Relaxed structures: P-3m1 Li2CeP2(0001) on R-3m RbYS2(0001)

2 cells of Li2CeP2(0001) on 2 of RbYS2(0001), with [11-20] along [11-20]; the film is strained by −2.2% and −2.2% in the plane and +1.3% along its normal. The learned potential PET-MAD placed the film on the substrate, for up to three pairs of terminations. DFT then relaxed up to 6 Å on each side of the interface, with the rest of the substrate held and the rest of the film rigid, and the same atoms of each slab alone.

The interface (8 Ce, 16 Li, 16 P, 6 Rb, 12 S and 6 Y atoms), relaxed in r2SCAN+rVV10:
64
Lattice="-2.0237 3.5052 0 -6.0712 -3.5052 0 0 0 64" pbc="T T F"
Rb -4.074 -0.015 7.369
S -6.068 -1.164 9.442
S -2.036 -1.173 9.417
Y -4.071 -2.348 10.918
Y -2.012 1.175 10.875
S -4.036 0.01 12.382
S -0.017 -0.007 12.381
Rb -6.071 -1.168 14.691
Rb -2.024 -1.168 14.691
S -4.047 -2.337 17.022
S -2.024 1.168 17.022
Y -4.047 0 18.499
Y 0 0 18.499
S -6.071 -1.168 19.975
S -2.024 -1.168 19.975
Rb -4.047 -2.337 22.307
Rb -2.024 1.168 22.307
S -4.048 0.001 24.649
S -0.002 0 24.63
Y -6.095 -1.181 26.116
Y -2.004 -1.156 26.116
S -4.065 -2.346 27.563
S -2.01 1.178 27.618
Rb -4.079 -0.018 29.547
Li -1.797 1.296 31.387
Li -6.069 1.167 31.721
P -3.958 2.385 32.441
P -5.976 -1.116 32.557
Ce -8.024 0.038 34.105
Ce -3.938 0.06 34.082
P -5.98 1.217 35.659
P -1.935 1.216 35.691
Li -5.981 -1.12 36.663
Li -3.957 2.385 36.663
Li -5.98 1.219 38.262
Li -1.933 1.219 38.262
P -5.982 -1.117 39.246
P -1.934 -1.117 39.246
Ce -8.006 0.049 40.822
Ce -3.958 0.049 40.822
P -5.981 1.216 42.396
P -1.933 1.216 42.396
Li -5.981 -1.12 43.381
Li -3.957 2.385 43.381
Li -5.98 1.219 44.979
Li -1.933 1.219 44.979
P -5.982 -1.117 45.964
P -1.934 -1.117 45.964
Ce -8.006 0.049 47.54
Ce -3.958 0.049 47.54
P -5.981 1.216 49.114
P -1.933 1.216 49.114
Li -5.981 -1.12 50.098
Li -3.957 2.385 50.098
Li -5.98 1.219 51.697
Li -1.933 1.219 51.697
P -5.981 -1.118 52.648
P -3.957 2.387 52.648
Ce -8.004 0.049 54.213
Ce -3.957 0.049 54.213
P -5.98 1.216 55.801
P -1.932 1.216 55.801
Li -5.982 -1.121 56.676
Li -3.958 2.385 56.676

The strained slab of P-3m1 Li2CeP2(0001) alone (8 Ce, 16 Li and 16 P atoms), relaxed in r2SCAN+rVV10:
40
Lattice="-2.0237 3.5052 0 -6.0712 -3.5052 0 0 0 38.4" pbc="T T F"
Li -5.982 1.214 6.651
Li -1.934 1.214 6.651
P -5.982 -1.123 7.544
P -3.958 2.382 7.544
Ce -8.007 0.044 9.132
Ce -3.959 0.044 9.132
P -5.984 1.211 10.71
P -1.937 1.211 10.71
Li -5.984 -1.126 11.685
Li -3.961 2.379 11.685
Li -5.984 1.213 13.283
Li -1.936 1.213 13.283
P -5.985 -1.123 14.268
P -3.962 2.382 14.268
Ce -8.009 0.043 15.844
Ce -3.962 0.043 15.844
P -5.984 1.21 17.418
P -1.937 1.21 17.418
Li -5.984 -1.126 18.402
Li -3.961 2.379 18.402
Li -5.984 1.213 20.001
Li -1.936 1.213 20.001
P -5.985 -1.123 20.986
P -3.962 2.382 20.986
Ce -8.009 0.043 22.562
Ce -3.962 0.043 22.562
P -5.984 1.21 24.136
P -1.937 1.21 24.136
Li -5.984 -1.126 25.12
Li -3.961 2.379 25.12
Li -5.984 1.213 26.719
Li -1.936 1.213 26.719
P -5.984 -1.124 27.67
P -3.961 2.381 27.67
Ce -8.007 0.043 29.235
Ce -3.96 0.043 29.235
P -5.983 1.21 30.822
P -1.936 1.21 30.822
Li -5.985 -1.127 31.698
Li -3.961 2.379 31.698
